Relaxed surfaces of MgHf4N5 (I4/m)

Miller indices refer to the conventional cell with roughly a = 7.1 Å, c = 4.5 Å. A slab's termination, or an adsorbate's site, needn't be the most stable one. Unless it was free, the lattice is the bulk crystal's, which may come from another functional.

A (001) slab with H added as an adsorbate (HHf16Mg4N20), relaxed in RPBE with the first 20 atoms held:
41
Lattice="7.1975 0 0 0 7.1975 0 0 0 21.7949" pbc="T T F"
N 5.014 0.712 6.225
N 0.712 2.184 6.225
N 3.599 3.599 6.193
N 6.485 5.014 6.225
N 2.184 6.485 6.225
Mg 0 0 6.266
Hf 2.845 1.435 6.37
Hf 5.762 2.845 6.37
Hf 1.435 4.353 6.37
Hf 4.353 5.762 6.37
N 0 0 8.538
N 2.903 1.469 8.453
N 5.729 2.903 8.453
Mg 3.599 3.599 8.509
N 1.469 4.295 8.453
N 4.295 5.729 8.453
Hf 5.075 0.725 8.573
Hf 0.725 2.122 8.573
Hf 6.472 5.075 8.573
Hf 2.122 6.472 8.573
Hf 2.842 1.485 10.729
Hf 5.773 2.856 10.734
Hf 1.463 4.313 10.735
Hf 4.325 5.724 10.726
Mg 0.014 0.032 10.82
N 0.704 2.149 10.846
N 3.598 3.598 10.759
N 5.062 0.701 10.857
N 6.495 5.06 10.851
N 2.138 6.499 10.861
Hf 5.044 0.762 12.939
Hf 6.445 5.041 12.939
Hf 2.161 6.454 12.942
N 2.902 1.414 13.047
N 5.774 2.891 13.035
Mg 3.61 3.599 13.044
N 1.415 4.332 13.04
N 4.314 5.79 13.059
N 0 7.178 13.074
Hf 0.773 2.188 13.194
H 0.743 2.16 15.112

A (001) slab with H added as an adsorbate (HHf16Mg4N20), relaxed in RPBE with the first 20 atoms held:
41
Lattice="7.1975 0 0 0 7.1975 0 0 0 21.7949" pbc="T T F"
N 5.014 0.712 6.225
N 0.712 2.184 6.225
N 3.599 3.599 6.193
N 6.485 5.014 6.225
N 2.184 6.485 6.225
Mg 0 0 6.266
Hf 2.845 1.435 6.37
Hf 5.762 2.845 6.37
Hf 1.435 4.353 6.37
Hf 4.353 5.762 6.37
N 0 0 8.538
N 2.903 1.469 8.453
N 5.729 2.903 8.453
Mg 3.599 3.599 8.509
N 1.469 4.295 8.453
N 4.295 5.729 8.453
Hf 5.075 0.725 8.573
Hf 0.725 2.122 8.573
Hf 6.472 5.075 8.573
Hf 2.122 6.472 8.573
Hf 2.847 1.481 10.726
Hf 5.739 2.861 10.732
N 3.599 3.599 10.733
Hf 1.458 4.336 10.732
Hf 4.35 5.716 10.726
Mg 0 0 10.838
N 5.06 0.692 10.86
N 0.706 2.143 10.899
N 6.492 5.054 10.899
N 2.137 6.505 10.86
Hf 5.038 0.739 12.94
N 5.694 2.848 12.931
N 1.503 4.349 12.931
Hf 2.16 6.459 12.94
Mg 3.599 3.599 13.006
N 2.875 1.427 13.083
Hf 0.738 2.242 13.084
Hf 6.459 4.956 13.084
N 4.323 5.77 13.083
N 0 0 13.151
H 0 3.599 14.689

A (001) slab with S added as an adsorbate (Hf16Mg4N20S), relaxed in RPBE with the first 20 atoms held:
41
Lattice="7.1975 0 0 0 7.1975 0 0 0 21.7949" pbc="T T F"
N 5.014 0.712 6.225
N 0.712 2.184 6.225
N 3.599 3.599 6.193
N 6.485 5.014 6.225
N 2.184 6.485 6.225
Mg 0 0 6.266
Hf 2.845 1.435 6.37
Hf 5.762 2.845 6.37
Hf 1.435 4.353 6.37
Hf 4.353 5.762 6.37
N 0 0 8.538
N 2.903 1.469 8.453
N 5.729 2.903 8.453
Mg 3.599 3.599 8.509
N 1.469 4.295 8.453
N 4.295 5.729 8.453
Hf 5.075 0.725 8.573
Hf 0.725 2.122 8.573
Hf 6.472 5.075 8.573
Hf 2.122 6.472 8.573
Hf 2.837 1.487 10.739
Hf 5.767 2.864 10.749
N 3.599 3.599 10.737
Hf 1.431 4.334 10.749
Hf 4.361 5.71 10.739
Mg 0 0 10.874
N 5.053 0.691 10.877
N 0.713 2.151 10.907
N 6.485 5.047 10.907
N 2.145 6.507 10.877
N 5.683 2.831 12.892
N 1.514 4.367 12.892
Hf 5.034 0.755 12.962
Mg 3.599 3.599 13.04
Hf 2.163 6.443 12.962
N 2.87 1.42 13.079
N 4.328 5.777 13.079
N 0 0 13.17
Hf 0.735 2.229 13.238
Hf 6.462 4.969 13.238
S 0 3.599 15.284

A (001) slab with S added as an adsorbate (Hf16Mg4N20S), relaxed in RPBE with the first 20 atoms held:
41
Lattice="7.1975 0 0 0 7.1975 0 0 0 21.7949" pbc="T T F"
N 5.014 0.712 6.225
N 0.712 2.184 6.225
N 3.599 3.599 6.193
N 6.485 5.014 6.225
N 2.184 6.485 6.225
Mg 0 0 6.266
Hf 2.845 1.435 6.37
Hf 5.762 2.845 6.37
Hf 1.435 4.353 6.37
Hf 4.353 5.762 6.37
N 0 0 8.538
N 2.903 1.469 8.453
N 5.729 2.903 8.453
Mg 3.599 3.599 8.509
N 1.469 4.295 8.453
N 4.295 5.729 8.453
Hf 5.075 0.725 8.573
Hf 0.725 2.122 8.573
Hf 6.472 5.075 8.573
Hf 2.122 6.472 8.573
Hf 2.869 1.471 10.743
Hf 1.415 4.344 10.747
Hf 4.361 5.712 10.748
Hf 5.745 2.889 10.759
N 3.603 3.595 10.767
N 6.482 5.032 10.821
N 5.05 0.699 10.883
N 0.708 2.144 10.864
N 2.136 6.495 10.877
Mg 7.173 7.146 10.856
Hf 5.039 0.734 12.98
Hf 0.743 2.166 12.969
N 5.787 2.833 13.011
N 1.421 4.311 13.006
N 4.278 5.799 13.012
Hf 2.14 6.431 12.974
N 0.005 0.04 13.077
N 2.878 1.403 13.053
Mg 3.6 3.603 13.087
Hf 6.426 5.017 13.467
S 6.435 5.017 15.748

A (001) slab with S added as an adsorbate (Hf16Mg4N20S), relaxed in RPBE with the first 20 atoms held:
41
Lattice="7.1975 0 0 0 7.1975 0 0 0 21.7949" pbc="T T F"
N 5.014 0.712 6.225
N 0.712 2.184 6.225
N 3.599 3.599 6.193
N 6.485 5.014 6.225
N 2.184 6.485 6.225
Mg 0 0 6.266
Hf 2.845 1.435 6.37
Hf 5.762 2.845 6.37
Hf 1.435 4.353 6.37
Hf 4.353 5.762 6.37
N 0 0 8.538
N 2.903 1.469 8.453
N 5.729 2.903 8.453
Mg 3.599 3.599 8.509
N 1.469 4.295 8.453
N 4.295 5.729 8.453
Hf 5.075 0.725 8.573
Hf 0.725 2.122 8.573
Hf 6.472 5.075 8.573
Hf 2.122 6.472 8.573
Hf 2.883 1.5 10.743
N 3.598 3.597 10.723
Hf 4.339 5.692 10.749
Hf 5.729 2.894 10.753
Hf 1.436 4.33 10.752
N 5.056 0.701 10.864
N 0.717 2.136 10.865
N 6.483 5.036 10.869
N 2.129 6.498 10.865
Mg 7.175 7.146 10.852
N 5.831 2.794 12.937
N 4.255 5.853 12.935
Hf 5.029 0.744 12.952
Hf 0.757 2.169 12.963
Hf 2.141 6.434 12.954
N 7.189 0.005 13.13
N 2.887 1.405 13.08
N 1.394 4.321 13.091
Hf 6.367 4.992 13.353
Mg 3.683 3.65 13.538
S 5.393 4.515 15.474

A (001) slab with OH added as an adsorbate (HHf16Mg4N20O), relaxed in RPBE with the first 20 atoms held:
42
Lattice="7.1975 0 0 0 7.1975 0 0 0 21.7949" pbc="T T F"
N 5.014 0.712 6.225
N 0.712 2.184 6.225
N 3.599 3.599 6.193
N 6.485 5.014 6.225
N 2.184 6.485 6.225
Mg 0 0 6.266
Hf 2.845 1.435 6.37
Hf 5.762 2.845 6.37
Hf 1.435 4.353 6.37
Hf 4.353 5.762 6.37
N 0 0 8.538
N 2.903 1.469 8.453
N 5.729 2.903 8.453
Mg 3.599 3.599 8.509
N 1.469 4.295 8.453
N 4.295 5.729 8.453
Hf 5.075 0.725 8.573
Hf 0.725 2.122 8.573
Hf 6.472 5.075 8.573
Hf 2.122 6.472 8.573
Hf 2.885 1.462 10.732
Hf 5.714 2.84 10.725
Hf 1.475 4.324 10.722
Hf 4.341 5.773 10.733
Mg 7.159 0.016 10.82
N 3.6 3.599 10.76
N 2.137 6.495 10.843
N 5.046 0.706 10.877
N 0.699 2.137 10.857
N 6.497 5.059 10.852
Hf 0.749 2.161 12.934
Hf 6.443 5.038 12.928
Hf 2.151 6.447 12.926
N 2.857 1.415 13.027
N 5.786 2.903 13.04
Mg 3.598 3.611 13.025
N 4.309 5.774 13.044
N 1.409 4.312 13.059
N 0.029 7.19 13.074
Hf 5.016 0.769 13.262
O 5.049 0.807 15.27
H 4.902 0.163 15.971

A (001) slab with OH added as an adsorbate (HHf16Mg4N20O), relaxed in RPBE with the first 20 atoms held:
42
Lattice="7.1975 0 0 0 7.1975 0 0 0 21.7949" pbc="T T F"
N 5.014 0.712 6.225
N 0.712 2.184 6.225
N 3.599 3.599 6.193
N 6.485 5.014 6.225
N 2.184 6.485 6.225
Mg 0 0 6.266
Hf 2.845 1.435 6.37
Hf 5.762 2.845 6.37
Hf 1.435 4.353 6.37
Hf 4.353 5.762 6.37
N 0 0 8.538
N 2.903 1.469 8.453
N 5.729 2.903 8.453
Mg 3.599 3.599 8.509
N 1.469 4.295 8.453
N 4.295 5.729 8.453
Hf 5.075 0.725 8.573
Hf 0.725 2.122 8.573
Hf 6.472 5.075 8.573
Hf 2.122 6.472 8.573
Hf 2.853 1.471 10.722
Hf 5.763 2.857 10.719
N 3.606 3.61 10.748
Hf 1.472 4.335 10.74
Hf 4.301 5.733 10.725
Mg 0.014 0 10.797
N 5.047 0.703 10.82
N 6.483 5.041 10.838
N 0.707 2.145 10.902
N 2.137 6.494 10.904
Hf 5.049 0.755 12.901
N 2.97 1.482 12.909
Hf 6.439 5.033 12.921
Mg 3.613 3.617 13.019
N 7.101 7.139 12.951
Hf 0.811 2.132 13.084
N 5.811 2.872 13.073
N 1.411 4.327 13.098
N 4.297 5.802 13.072
Hf 2.141 6.519 13.083
O 1.512 0.749 14.861
H 0.739 0.377 15.321
